Relaxed point defects in ScBiTe3 (Pnma)

Each is one defect in a periodic cell, named by the atoms that it adds and removes. Nearby atoms may have rearranged, and its site needn't be the most stable one. Unless it was free, the lattice is the bulk crystal's, which may come from another functional.

One Te vacancy (Bi12Sc12Te35, charge +2), relaxed in r2SCAN+rVV10:
59
Lattice="10.5717 0 0 0 12.7507 0 0 0 14.6638" pbc="T T T"
Sc 1.549 1.079 0.376
Te 7.062 1.065 0.456
Te 6.991 5.273 0.47
Te 6.976 9.619 0.475
Sc 1.674 5.315 0.555
Sc 1.667 9.559 0.56
Te 0.175 3.121 1.787
Te 0.134 7.431 1.836
Te 0.188 11.762 1.79
Bi 5.131 11.462 2.004
Bi 5.178 3.447 2.055
Bi 4.856 7.443 2.221
Te 3.106 5.275 3.113
Te 3.104 9.605 3.114
Te 8.3 1.067 4.219
Te 8.312 5.314 4.218
Te 8.316 9.571 4.219
Bi 10.116 3.191 5.211
Bi 10.128 7.45 5.211
Bi 10.118 11.71 5.211
Te 5.311 3.147 5.551
Te 5.345 7.43 5.622
Te 5.323 11.71 5.554
Te 1.785 1.066 6.788
Sc 6.904 1.056 6.788
Te 1.769 5.312 6.819
Sc 6.902 5.28 6.776
Te 1.77 9.566 6.817
Sc 6.905 9.58 6.778
Sc 3.612 3.177 7.874
Te 8.754 3.185 7.854
Sc 3.592 7.444 7.897
Te 8.736 7.436 7.863
Sc 3.619 11.712 7.867
Te 8.757 11.694 7.857
Te 5.185 1.07 9.094
Te 5.181 5.319 9.095
Te 5.179 9.568 9.096
Bi 0.385 5.301 9.441
Bi 0.386 9.55 9.437
Bi 0.416 1.051 9.459
Te 2.224 11.675 10.446
Te 2.222 3.193 10.455
Te 2.188 7.433 10.466
Te 7.579 3.2 11.573
Te 7.58 11.68 11.576
Te 7.524 7.44 11.699
Bi 5.611 5.268 12.311
Bi 5.61 9.602 12.313
Bi 5.707 1.06 12.389
Te 10.444 1.064 12.845
Te 10.468 5.318 12.96
Te 10.463 9.561 12.968
Sc 8.947 3.175 14.196
Te 3.519 7.444 14.183
Sc 9.05 7.432 14.215
Te 3.515 11.736 14.204
Sc 8.952 11.701 14.21
Te 3.549 3.145 14.254

One Te vacancy (Bi12Sc12Te35, charge -2), relaxed in r2SCAN+rVV10:
59
Lattice="10.5717 0 0 0 12.7507 0 0 0 14.6638" pbc="T T T"
Te 7.125 1.046 0.504
Sc 1.692 5.3 0.549
Te 7.157 5.344 0.516
Sc 1.675 9.559 0.532
Te 7.164 9.566 0.503
Sc 1.971 1.069 0.731
Te 0.089 7.433 1.701
Te 0.173 3.129 1.782
Te 0.201 11.745 1.779
Bi 4.515 11.985 2.099
Bi 4.344 2.852 2.186
Bi 4.862 7.461 2.25
Te 3.013 5.332 3.126
Te 3.023 9.609 3.098
Te 8.302 1.069 4.216
Te 8.316 5.306 4.2
Te 8.316 9.57 4.199
Bi 10.17 3.191 5.132
Bi 10.172 7.441 5.106
Bi 10.154 11.704 5.141
Te 5.305 3.146 5.537
Te 5.316 11.728 5.524
Te 5.361 7.436 5.567
Sc 6.875 1.07 6.793
Te 1.724 5.314 6.845
Sc 6.876 5.263 6.769
Te 1.737 9.556 6.821
Sc 6.879 9.609 6.768
Te 1.687 1.063 6.903
Sc 3.619 3.169 7.821
Te 8.753 3.191 7.805
Sc 3.628 7.434 7.84
Te 8.764 7.439 7.765
Sc 3.623 11.709 7.805
Te 8.751 11.691 7.81
Te 5.164 1.063 9.091
Te 5.162 5.304 9.064
Te 5.156 9.58 9.059
Bi 0.336 5.31 9.533
Bi 0.345 9.55 9.499
Bi 0.346 1.059 9.722
Te 2.238 3.212 10.413
Te 2.213 7.438 10.41
Te 2.234 11.666 10.398
Te 7.591 7.432 11.464
Te 7.619 11.697 11.546
Te 7.592 3.174 11.557
Bi 5.773 1.047 12.538
Bi 5.796 5.306 12.584
Bi 5.807 9.561 12.571
Te 10.55 5.295 12.926
Te 10.554 9.588 12.902
Te 0.082 1.101 13.052
Te 3.563 3.214 14.042
Te 3.533 11.648 14.018
Sc 8.937 7.443 14.075
Sc 9.006 11.699 14.148
Sc 8.975 3.187 14.168
Te 3.566 7.437 14.185

One Te vacancy (Bi12Sc12Te35, charge +1, atomic moments summing to 0.6 μB), relaxed in r2SCAN+rVV10:
59
Lattice="10.5717 0 0 0 12.7507 0 0 0 14.6638" pbc="T T T"
Sc 1.603 1.081 0.4
Te 7.087 1.071 0.447
Sc 1.672 5.326 0.547
Te 7.032 5.266 0.542
Sc 1.666 9.56 0.552
Te 7.027 9.63 0.553
Te 0.187 3.121 1.785
Te 0.128 7.441 1.808
Te 0.2 11.764 1.787
Bi 4.95 11.729 2.032
Bi 4.907 3.109 2.061
Bi 4.858 7.431 2.208
Te 3.086 5.233 3.092
Te 3.106 9.645 3.093
Te 8.302 1.067 4.223
Te 8.313 5.31 4.217
Te 8.312 9.569 4.223
Bi 10.129 3.195 5.202
Bi 10.138 7.444 5.189
Bi 10.128 11.703 5.2
Te 5.315 3.145 5.548
Te 5.345 7.431 5.591
Te 5.322 11.716 5.55
Te 1.784 1.064 6.805
Sc 6.897 1.059 6.793
Te 1.768 5.315 6.824
Sc 6.883 5.282 6.778
Te 1.773 9.559 6.817
Sc 6.884 9.581 6.785
Te 8.75 3.19 7.843
Te 8.734 7.436 7.836
Te 8.752 11.688 7.845
Sc 3.632 3.188 7.866
Sc 3.626 7.441 7.886
Sc 3.635 11.693 7.863
Te 5.182 1.067 9.099
Te 5.19 5.315 9.105
Te 5.184 9.569 9.109
Bi 0.379 9.544 9.445
Bi 0.399 1.051 9.474
Bi 0.375 5.311 9.456
Te 2.213 3.197 10.433
Te 2.202 7.435 10.449
Te 2.214 11.672 10.432
Te 7.602 3.204 11.572
Te 7.56 7.448 11.642
Te 7.606 11.681 11.575
Bi 5.731 1.06 12.395
Bi 5.709 5.291 12.451
Bi 5.706 9.592 12.459
Te 10.478 1.069 12.875
Te 10.477 5.334 12.952
Te 10.475 9.554 12.957
Te 3.5 3.163 14.125
Te 3.504 11.734 14.127
Sc 8.964 3.206 14.184
Te 3.53 7.447 14.171
Sc 8.964 7.434 14.217
Sc 8.97 11.676 14.198

One Te vacancy (Bi12Sc12Te35, charge -1, atomic moments summing to 0.7 μB), relaxed in r2SCAN+rVV10:
59
Lattice="10.5717 0 0 0 12.7507 0 0 0 14.6638" pbc="T T T"
Te 7.093 1.069 0.492
Sc 1.686 5.32 0.541
Te 7.157 5.344 0.546
Sc 1.68 9.557 0.541
Te 7.135 9.56 0.531
Sc 1.812 1.066 0.557
Te 0.114 7.436 1.734
Te 0.201 3.118 1.789
Te 0.203 11.751 1.783
Bi 4.547 2.846 2.139
Bi 4.587 12.024 2.119
Bi 4.851 7.435 2.242
Te 3.025 5.262 3.107
Te 3.046 9.622 3.097
Te 8.307 1.07 4.213
Te 8.319 5.305 4.203
Te 8.316 9.573 4.2
Bi 10.158 7.445 5.129
Bi 10.153 3.193 5.177
Bi 10.143 11.703 5.17
Te 5.301 3.143 5.537
Te 5.311 11.726 5.534
Te 5.347 7.434 5.563
Sc 6.881 1.065 6.785
Te 1.737 5.316 6.83
Sc 6.87 5.271 6.765
Te 1.746 9.557 6.819
Sc 6.875 9.598 6.764
Te 1.72 1.063 6.872
Sc 3.628 3.181 7.841
Te 8.742 3.191 7.825
Te 8.75 7.438 7.78
Sc 3.631 11.699 7.831
Te 8.743 11.688 7.822
Sc 3.633 7.436 7.856
Te 5.175 1.066 9.094
Te 5.175 5.308 9.076
Te 5.171 9.576 9.071
Bi 0.347 5.315 9.497
Bi 0.355 9.545 9.476
Bi 0.364 1.055 9.628
Te 2.221 3.21 10.417
Te 2.209 7.437 10.42
Te 2.222 11.665 10.412
Te 7.589 7.435 11.503
Te 7.612 3.186 11.572
Te 7.614 11.689 11.568
Bi 5.756 1.055 12.481
Bi 5.805 5.313 12.587
Bi 5.797 9.555 12.567
Te 10.533 5.311 12.924
Te 10.542 9.591 12.918
Te 0.009 1.077 12.989
Te 3.526 3.194 14.055
Sc 8.95 7.453 14.116
Te 3.527 11.684 14.052
Sc 8.986 3.215 14.18
Te 3.556 7.435 14.171
Sc 8.983 11.667 14.182

One Sc vacancy (Bi12Sc11Te36, charge -3), relaxed in r2SCAN+rVV10:
59
Lattice="10.5717 0 0 0 12.7507 0 0 0 14.6638" pbc="T T T"
Te 7.108 1.067 0.531
Te 7.134 5.359 0.482
Te 7.157 9.536 0.513
Sc 1.645 5.28 0.595
Sc 1.659 9.582 0.574
Te 0.086 7.433 1.738
Te 0.106 3.191 1.764
Te 0.115 11.652 1.765
Bi 4.824 3.125 2.086
Bi 4.824 11.758 2.056
Bi 4.937 7.446 2.189
Te 2.881 1.052 2.725
Te 3.094 5.311 3.141
Te 3.095 9.569 3.127
Te 8.286 1.064 4.239
Te 8.259 5.329 4.257
Te 8.263 9.557 4.265
Bi 10.2 3.206 4.944
Bi 10.209 11.696 4.953
Bi 10.142 7.446 5.141
Te 5.371 3.149 5.588
Te 5.401 7.442 5.619
Te 5.369 11.727 5.58
Te 1.742 5.321 6.838
Te 1.74 9.555 6.832
Te 1.716 1.067 6.851
Sc 6.936 1.067 6.874
Sc 6.899 5.261 6.865
Sc 6.897 9.63 6.869
Sc 3.589 3.127 7.812
Te 8.818 3.198 7.782
Te 8.783 7.445 7.832
Te 8.825 11.694 7.78
Sc 3.587 11.751 7.804
Sc 3.634 7.446 7.86
Te 5.165 1.063 9.116
Te 5.124 5.289 9.1
Te 5.122 9.605 9.103
Bi 0.348 5.295 9.513
Bi 0.34 9.572 9.511
Bi 0.269 1.062 9.791
Te 2.229 3.189 10.417
Te 2.206 7.445 10.419
Te 2.218 11.693 10.409
Te 7.617 7.429 11.498
Te 7.502 3.211 11.604
Te 7.504 11.677 11.611
Bi 5.673 1.063 12.584
Bi 5.655 5.307 12.581
Bi 5.683 9.553 12.609
Te -0.001 5.298 12.928
Te 10.559 9.605 12.916
Te 10.556 1.082 12.95
Te 3.589 11.574 14.03
Sc 9.011 3.19 14.142
Te 3.597 3.3 14.06
Sc 8.969 7.45 14.055
Sc 9.022 11.725 14.139
Te 3.517 7.433 14.234

One Sc vacancy (Bi12Sc11Te36, charge -2, atomic moments summing to 0.6 μB), relaxed in r2SCAN+rVV10:
59
Lattice="10.5717 0 0 0 12.7507 0 0 0 14.6638" pbc="T T T"
Te 7.114 1.074 0.532
Sc 1.704 5.322 0.547
Te 7.153 5.324 0.526
Te 7.151 9.569 0.544
Sc 1.68 9.565 0.552
Te 0.203 3.174 1.78
Te 0.1 7.424 1.754
Te 0.17 11.65 1.795
Bi 4.735 11.785 1.974
Bi 4.751 3.132 2.054
Bi 4.954 7.459 2.179
Te 2.707 1.09 2.723
Te 3.096 5.338 3.122
Te 3.103 9.574 3.107
Te 8.305 1.063 4.228
Te 8.293 5.306 4.24
Te 8.274 9.562 4.255
Bi 10.194 11.698 5.04
Bi 10.199 3.184 5.059
Bi 10.129 7.447 5.171
Te 5.334 3.146 5.561
Te 5.383 7.44 5.601
Te 5.331 11.731 5.555
Sc 6.907 1.063 6.834
Te 1.75 5.319 6.829
Sc 6.878 5.258 6.829
Te 1.747 9.555 6.826
Sc 6.874 9.627 6.84
Te 1.703 1.063 6.896
Sc 3.602 3.138 7.832
Te 8.783 3.192 7.798
Te 8.746 7.44 7.838
Sc 3.601 11.74 7.824
Te 8.788 11.695 7.794
Sc 3.638 7.445 7.872
Te 5.178 1.064 9.117
Te 5.143 5.291 9.105
Te 5.136 9.6 9.11
Bi 0.349 5.298 9.486
Bi 0.338 9.562 9.484
Bi 0.271 1.059 9.787
Te 2.219 3.194 10.422
Te 2.194 7.439 10.422
Te 2.206 11.679 10.414
Te 7.622 7.426 11.531
Te 7.542 3.201 11.605
Te 7.56 11.68 11.617
Bi 5.715 1.053 12.551
Bi 5.696 5.291 12.594
Bi 5.719 9.567 12.601
Te 10.562 5.307 12.932
Te 10.543 9.591 12.927
Te 0.025 1.079 12.983
Te 3.565 3.295 14.028
Te 3.541 11.58 13.97
Sc 9.032 3.166 14.144
Sc 8.966 7.448 14.092
Te 3.554 7.443 14.196
Sc 9.05 11.738 14.167

One Bi vacancy (Bi11Sc12Te36, charge -3), relaxed in r2SCAN+rVV10:
59
Lattice="10.5717 0 0 0 12.7507 0 0 0 14.6638" pbc="T T T"
Te 7.012 5.308 0.414
Te 7.008 9.573 0.405
Sc 1.587 1.067 0.474
Te 7.003 1.06 0.452
Sc 1.619 5.309 0.505
Sc 1.616 9.559 0.502
Te 0.05 7.431 1.707
Te 0.09 3.195 1.76
Te 0.097 11.676 1.755
Bi 4.878 3.19 2.118
Bi 4.878 11.688 2.124
Bi 4.898 7.442 2.188
Te 3.05 1.062 3.028
Te 3.033 5.314 3.086
Te 3.023 9.56 3.082
Te 8.408 5.293 4.227
Te 8.419 9.59 4.223
Te 8.448 1.067 4.273
Bi 10.164 7.446 5.267
Bi 10.228 3.171 5.427
Bi 10.25 11.729 5.395
Te 5.379 3.164 5.583
Te 5.382 7.43 5.575
Te 5.371 11.682 5.589
Te 1.788 1.065 6.749
Sc 6.955 1.048 6.773
Sc 6.985 5.272 6.761
Sc 6.994 9.585 6.762
Te 1.79 5.31 6.879
Te 1.784 9.555 6.878
Sc 3.533 3.125 7.88
Sc 3.688 7.442 7.884
Te 8.773 7.424 7.855
Te 8.764 11.685 7.917
Sc 3.521 11.762 7.875
Te 8.751 3.172 7.951
Te 5.206 5.288 9.029
Te 5.207 9.599 9.022
Te 5.208 1.064 9.063
Bi 0.546 9.698 9.645
Bi 0.553 5.163 9.655
Te 2.271 11.807 10.45
Te 2.275 3.06 10.454
Te 2.313 7.445 10.474
Te 7.499 7.438 11.52
Te 7.522 3.184 11.56
Te 7.525 11.69 11.554
Bi 5.619 1.053 12.341
Bi 5.607 5.29 12.328
Bi 5.597 9.577 12.315
Te 10.443 1.067 12.872
Te 10.443 5.315 12.905
Te 10.445 9.574 12.903
Te 3.489 3.198 14.11
Sc 8.882 7.443 14.124
Te 3.491 11.678 14.116
Sc 8.943 3.144 14.16
Te 3.506 7.437 14.171
Sc 8.941 11.728 14.159

One interstitial Te atom (Bi12Sc12Te37, charge -2), relaxed in r2SCAN+rVV10:
61
Lattice="10.5717 0 0 0 12.7507 0 0 0 14.6638" pbc="T T T"
Te 6.758 9.37 0.191
Te 6.766 1.25 0.252
Sc 1.575 1.105 0.445
Te 7.026 5.315 0.434
Sc 1.511 5.314 0.511
Sc 1.592 9.539 0.458
Te 10.506 3.206 1.65
Te 10.53 7.447 1.656
Te 0.271 11.697 1.774
Bi 4.553 11.754 1.999
Bi 4.838 7.43 2.115
Bi 4.793 3.245 2.184
Te 7.49 11.606 2.493
Te 2.862 1.248 3.108
Te 2.932 5.354 3.114
Te 2.961 9.452 3.079
Te 8.618 1.133 4.261
Te 8.495 5.329 4.302
Te 8.674 9.446 4.317
Bi 10.393 11.695 5.291
Bi 10.317 3.271 5.417
Te 5.492 3.175 5.563
Bi 10.312 7.335 5.56
Te 5.5 7.442 5.555
Te 5.508 11.679 5.56
Sc 7.088 1.057 6.74
Sc 7.109 9.55 6.749
Sc 7.039 5.311 6.784
Te 1.873 1.091 6.904
Te 1.847 9.528 6.924
Te 2.022 5.294 6.965
Sc 3.748 11.678 7.775
Sc 3.795 3.173 7.88
Sc 3.786 7.451 7.853
Te 8.925 11.693 7.904
Te 8.872 3.225 7.987
Te 8.818 7.394 8.085
Te 5.332 1.008 8.987
Te 5.324 9.609 8.972
Te 5.286 5.323 9.064
Bi 0.479 1.053 9.609
Bi 0.591 5.304 9.635
Bi 0.465 9.571 9.67
Te 2.363 11.697 10.401
Te 2.41 3.133 10.512
Te 2.405 7.498 10.507
Te 7.439 3.203 11.457
Te 7.445 7.435 11.465
Te 7.395 11.677 11.712
Bi 5.475 1.108 12.247
Bi 5.431 9.501 12.209
Bi 5.633 5.309 12.457
Te 10.407 5.319 12.81
Te 10.302 0.966 12.907
Te 10.323 9.667 12.918
Te 3.284 11.702 13.892
Sc 8.843 3.174 14.034
Sc 8.86 7.451 14.043
Te 3.432 7.385 14.148
Te 3.436 3.253 14.171
Sc 8.638 11.675 14.483

One interstitial Te atom (Bi12Sc12Te37, charge -1, atomic moments summing to 0.7 μB), relaxed in r2SCAN+rVV10:
61
Lattice="10.5717 0 0 0 12.7507 0 0 0 14.6638" pbc="T T T"
Te 6.802 9.354 0.246
Te 6.803 1.256 0.288
Sc 1.593 1.112 0.446
Te 7.023 5.311 0.437
Sc 1.522 5.315 0.511
Sc 1.602 9.523 0.456
Te 10.518 3.203 1.656
Te 10.536 7.442 1.666
Te 0.29 11.692 1.765
Bi 4.505 11.744 2.007
Bi 4.828 7.416 2.132
Bi 4.787 3.247 2.187
Te 7.509 11.634 2.466
Te 2.852 1.247 3.117
Te 2.926 5.347 3.121
Te 2.944 9.441 3.09
Te 8.606 1.139 4.282
Te 8.502 5.328 4.3
Te 8.649 9.472 4.314
Bi 10.401 11.704 5.282
Bi 10.349 3.278 5.376
Bi 10.327 7.341 5.515
Te 5.487 3.166 5.569
Te 5.495 7.446 5.554
Te 5.473 11.681 5.56
Sc 7.065 1.041 6.757
Sc 7.029 5.305 6.785
Sc 7.072 9.569 6.752
Te 1.865 1.086 6.906
Te 1.976 5.302 6.934
Te 1.841 9.539 6.922
Sc 3.768 7.456 7.845
Sc 3.733 11.68 7.794
Sc 3.776 3.175 7.873
Te 8.876 3.209 7.947
Te 8.917 11.689 7.888
Te 8.823 7.407 8.034
Te 5.31 1.02 9.014
Te 5.31 9.599 9.006
Te 5.267 5.327 9.061
Bi 0.468 1.056 9.613
Bi 0.556 5.304 9.635
Bi 0.453 9.568 9.667
Te 2.349 11.695 10.412
Te 2.393 3.15 10.495
Te 2.388 7.482 10.49
Te 7.439 3.198 11.468
Te 7.449 7.427 11.481
Te 7.439 11.683 11.699
Bi 5.484 9.52 12.228
Bi 5.498 1.082 12.261
Bi 5.627 5.305 12.465
Te 10.422 5.316 12.808
Te 10.32 0.977 12.907
Te 10.333 9.658 12.912
Te 3.296 11.697 13.894
Sc 8.858 3.186 14.039
Te 3.445 7.386 14.147
Sc 8.877 7.437 14.051
Te 3.447 3.251 14.167
Sc 8.696 11.681 14.445

One interstitial Sc atom (Bi12Sc13Te36, charge +3), relaxed in r2SCAN+rVV10:
61
Lattice="10.5717 0 0 0 12.7507 0 0 0 14.6638" pbc="T T T"
Te 7.107 1.007 0.482
Sc 1.668 1.155 0.48
Sc 1.653 5.312 0.525
Te 7.042 5.318 0.544
Sc 1.671 9.466 0.505
Te 7.097 9.63 0.469
Te 0.061 11.689 1.679
Te 0.097 3.19 1.778
Te 0.094 7.421 1.784
Bi 4.851 3.197 2.191
Bi 4.853 7.456 2.155
Bi 4.647 11.7 2.259
Sc 7.95 11.669 2.401
Te 2.923 1.114 3.145
Te 3.047 5.321 3.113
Te 2.938 9.517 3.159
Te 8.345 5.314 4.246
Te 8.339 1.051 4.338
Te 8.373 9.567 4.339
Bi 10.248 3.276 5.196
Bi 10.269 7.34 5.222
Bi 10.242 11.698 5.467
Te 5.353 3.176 5.605
Te 5.363 7.443 5.598
Te 5.326 11.681 5.656
Te 1.687 5.304 6.84
Sc 6.916 5.309 6.815
Te 1.757 1.07 6.869
Sc 6.862 1.068 6.879
Te 1.752 9.559 6.875
Sc 6.87 9.556 6.865
Te 8.793 3.17 7.815
Te 8.793 7.454 7.819
Sc 3.632 3.22 7.881
Sc 3.63 7.393 7.863
Sc 3.563 11.702 7.925
Te 8.723 11.69 7.958
Te 5.182 5.315 9.111
Te 5.124 9.538 9.134
Te 5.122 1.09 9.154
Bi 0.391 1.081 9.543
Bi 0.384 9.53 9.549
Bi 0.324 5.303 9.562
Te 2.225 3.221 10.439
Te 2.228 7.4 10.425
Te 2.212 11.686 10.492
Te 7.528 11.691 11.43
Te 7.546 3.178 11.586
Te 7.551 7.455 11.589
Bi 5.647 9.581 12.282
Bi 5.669 1.04 12.353
Bi 5.707 5.313 12.5
Te 10.508 1.139 12.889
Te 10.46 5.326 12.917
Te 10.525 9.498 12.898
Sc 9.029 11.688 13.894
Te 3.524 7.429 14.138
Te 3.541 3.197 14.153
Sc 8.935 3.228 14.177
Sc 8.939 7.42 14.188
Te 3.464 11.684 14.205

One interstitial Sc atom (Bi12Sc13Te36, charge +2, atomic moments summing to 0.7 μB), loosely relaxed in r2SCAN+rVV10:
61
Lattice="10.5717 0 0 0 12.7507 0 0 0 14.6638" pbc="T T T"
Sc 1.67 1.138 0.479
Te 7.067 1.066 0.476
Sc 1.65 5.315 0.536
Te 7.05 5.312 0.523
Sc 1.666 9.485 0.49
Te 7.055 9.566 0.465
Te 0.157 11.688 1.725
Te 0.086 3.184 1.766
Te 0.086 7.434 1.773
Bi 4.864 3.203 2.178
Bi 4.874 7.449 2.157
Bi 4.674 11.702 2.282
Sc 7.981 11.68 2.287
Te 2.944 1.127 3.144
Te 3.046 5.321 3.122
Te 2.955 9.509 3.142
Te 8.33 5.311 4.235
Te 8.316 1.012 4.332
Te 8.352 9.598 4.334
Bi 10.221 3.242 5.141
Bi 10.234 7.37 5.187
Bi 10.23 11.693 5.465
Te 5.348 3.172 5.607
Te 5.363 7.445 5.601
Te 5.323 11.684 5.669
Te 1.697 5.306 6.841
Sc 6.913 5.305 6.813
Te 1.748 1.068 6.882
Sc 6.867 1.07 6.883
Te 1.745 9.553 6.879
Sc 6.874 9.56 6.868
Te 8.798 3.173 7.797
Te 8.788 7.452 7.813
Sc 3.622 3.221 7.878
Sc 3.622 7.395 7.862
Sc 3.56 11.695 7.921
Te 8.724 11.691 7.98
Te 5.183 5.314 9.106
Te 5.126 9.542 9.136
Te 5.122 1.082 9.151
Bi 0.377 1.085 9.57
Bi 0.338 5.308 9.554
Bi 0.373 9.524 9.576
Te 2.228 3.223 10.445
Te 2.238 7.405 10.435
Te 2.202 11.685 10.492
Te 7.552 11.691 11.494
Te 7.538 3.183 11.566
Te 7.547 7.453 11.575
Bi 5.654 9.585 12.304
Bi 5.672 1.036 12.356
Bi 5.701 5.315 12.495
Te 10.502 1.126 12.894
Te 10.471 5.326 12.919
Te 10.511 9.511 12.892
Sc 9.031 11.682 14.018
Te 3.528 7.426 14.148
Te 3.534 3.208 14.155
Sc 8.939 3.219 14.154
Sc 8.938 7.425 14.171
Te 3.494 11.69 14.212

One interstitial Bi atom (Bi13Sc12Te36, charge +5), loosely relaxed in r2SCAN+rVV10:
61
Lattice="10.5717 0 0 0 12.7507 0 0 0 14.6638" pbc="T T T"
Te 7.92 9.563 0.064
Te 7.027 1.068 0.486
Te 7.053 5.319 0.502
Sc 1.489 9.554 0.504
Bi 4.864 9.615 0.541
Sc 1.776 1.104 0.561
Sc 1.764 5.272 0.579
Te 0.182 7.367 1.796
Te 0.198 11.762 1.781
Te 0.202 3.176 1.854
Bi 4.983 3.19 2.156
Bi 5.083 7.252 3.024
Te 3.132 9.573 3.12
Bi 5.148 11.873 3.076
Te 3.09 1.122 3.174
Te 3.057 5.222 3.198
Te 8.209 9.567 4.087
Te 8.139 1.056 4.236
Te 8.16 5.308 4.234
Bi 10.046 11.721 5.04
Bi 10.002 3.188 5.147
Bi 10.04 7.412 5.086
Te 5.314 3.168 5.615
Te 5.322 7.453 5.89
Te 5.303 11.627 5.935
Te 1.775 9.57 6.633
Te 1.672 1.095 6.75
Te 1.646 5.295 6.761
Sc 7.164 9.555 6.768
Sc 6.871 1.16 6.906
Sc 6.87 5.188 6.887
Te 8.74 7.37 7.809
Te 8.774 11.743 7.783
Sc 3.546 3.199 7.864
Te 8.725 3.185 7.896
Sc 3.311 7.364 8
Sc 3.29 11.785 8.026
Te 5.107 9.589 8.906
Te 5.044 1.045 9.132
Te 5.046 5.361 9.121
Bi 0.221 9.544 9.116
Bi 0.32 1.098 9.412
Bi 0.323 5.267 9.444
Te 2.202 3.182 10.395
Te 1.942 7.534 10.493
Te 1.916 11.576 10.501
Te 7.762 7.275 11.415
Te 7.753 11.865 11.413
Te 7.636 3.196 11.558
Bi 5.942 9.562 11.742
Bi 5.76 1.083 12.372
Bi 5.783 5.297 12.401
Te 0.122 1.227 12.921
Te 0.123 5.147 12.927
Te 10.225 9.561 12.967
Te 3.325 11.617 13.816
Te 3.356 7.52 13.908
Sc 9.065 7.037 14.117
Sc 9.048 12.104 14.128
Te 3.612 3.203 14.17
Sc 8.95 3.187 14.228

One interstitial Bi atom (Bi13Sc12Te36, charge +3), relaxed in r2SCAN+rVV10:
61
Lattice="10.5717 0 0 0 12.7507 0 0 0 14.6638" pbc="T T T"
Te 6.997 1.078 0.378
Te 7.012 9.542 0.388
Sc 1.635 1.217 0.457
Sc 1.636 5.301 0.53
Te 7.035 5.317 0.521
Sc 1.643 9.395 0.462
Te 0.035 3.198 1.749
Te 0.141 11.687 1.689
Te 0.054 7.398 1.762
Bi 4.53 11.687 2.064
Bi 4.863 3.192 2.208
Bi 4.843 7.439 2.175
Bi 7.875 11.693 2.439
Te 2.922 1.118 3.122
Te 3.028 5.31 3.131
Te 2.914 9.506 3.127
Te 8.452 5.314 4.276
Te 8.525 1.159 4.429
Te 8.555 9.489 4.421
Bi 10.403 3.329 5.261
Bi 10.399 7.303 5.28
Te 5.418 3.185 5.604
Te 5.425 7.445 5.593
Te 5.444 11.692 5.6
Bi 10.323 11.706 5.575
Sc 6.992 5.316 6.809
Sc 6.962 9.564 6.839
Te 1.834 1.082 6.878
Sc 6.961 1.07 6.861
Te 1.79 5.316 6.925
Te 1.82 9.551 6.883
Te 8.889 3.196 7.84
Te 8.88 7.446 7.843
Sc 3.698 3.239 7.877
Sc 3.701 7.402 7.866
Sc 3.646 11.687 7.859
Te 8.769 11.695 8.048
Te 5.18 1.079 9.099
Te 5.258 5.322 9.103
Te 5.201 9.55 9.091
Bi 0.461 1.103 9.572
Bi 0.453 9.518 9.582
Bi 0.403 5.311 9.654
Te 2.319 3.222 10.472
Te 2.326 7.416 10.462
Te 2.284 11.689 10.457
Te 7.502 11.69 11.453
Te 7.514 3.164 11.556
Te 7.545 7.438 11.559
Bi 5.579 1.038 12.225
Bi 5.612 9.554 12.208
Bi 5.69 5.304 12.476
Te 10.467 1.116 12.857
Te 10.449 5.315 12.897
Te 10.469 9.523 12.862
Sc 8.989 11.687 13.939
Sc 8.906 3.213 14.147
Te 3.518 7.394 14.144
Te 3.303 11.677 14.067
Te 3.545 3.215 14.168
Sc 8.92 7.409 14.163

One interstitial Bi atom (Bi13Sc12Te36, charge +4, atomic moments summing to 0.6 μB), loosely relaxed in r2SCAN+rVV10:
61
Lattice="10.5717 0 0 0 12.7507 0 0 0 14.6638" pbc="T T T"
Te 7.709 9.568 0.106
Sc 1.476 9.56 0.445
Te 7.059 1.04 0.495
Sc 1.741 1.086 0.53
Sc 1.733 5.299 0.548
Te 7.08 5.349 0.503
Bi 4.824 9.636 0.65
Te 0.163 11.745 1.749
Te 0.19 3.179 1.833
Te 0.144 7.39 1.76
Bi 4.992 3.202 2.099
Bi 4.965 7.312 3.026
Bi 5.024 11.837 3.082
Te 3.056 1.168 3.15
Te 3.023 5.201 3.176
Te 2.952 9.579 3.211
Te 8.227 9.559 4.106
Te 8.162 1.039 4.235
Te 8.182 5.31 4.22
Bi 10.014 3.182 5.128
Bi 10.066 7.414 5.099
Bi 10.07 11.7 5.063
Te 5.328 3.164 5.594
Te 5.338 7.45 5.876
Te 5.322 11.615 5.929
Te 1.696 1.094 6.744
Te 1.715 9.561 6.721
Te 1.666 5.284 6.76
Sc 7.172 9.543 6.789
Sc 6.885 1.156 6.898
Sc 6.89 5.184 6.871
Te 8.768 7.364 7.809
Te 8.793 11.731 7.792
Sc 3.577 3.196 7.855
Te 8.741 3.179 7.887
Sc 3.338 7.368 7.976
Sc 3.321 11.776 8.009
Te 5.121 9.583 8.921
Te 5.07 1.046 9.125
Te 5.077 5.354 9.105
Bi 0.25 9.535 9.296
Bi 0.349 1.087 9.411
Bi 0.352 5.26 9.453
Te 2.226 3.174 10.393
Te 2.032 7.478 10.491
Te 2 11.62 10.502
Te 7.76 7.288 11.391
Te 7.751 11.864 11.394
Te 7.618 3.198 11.558
Bi 5.967 9.566 11.798
Bi 5.772 1.076 12.424
Bi 5.793 5.312 12.433
Te 0.082 1.222 12.907
Te 0.081 5.167 12.912
Te 10.358 9.565 12.871
Te 3.356 11.658 13.831
Te 3.396 7.503 13.941
Te 3.598 3.21 14.143
Sc 9.065 7.161 14.064
Sc 9.057 11.984 14.071
Sc 8.936 3.189 14.214
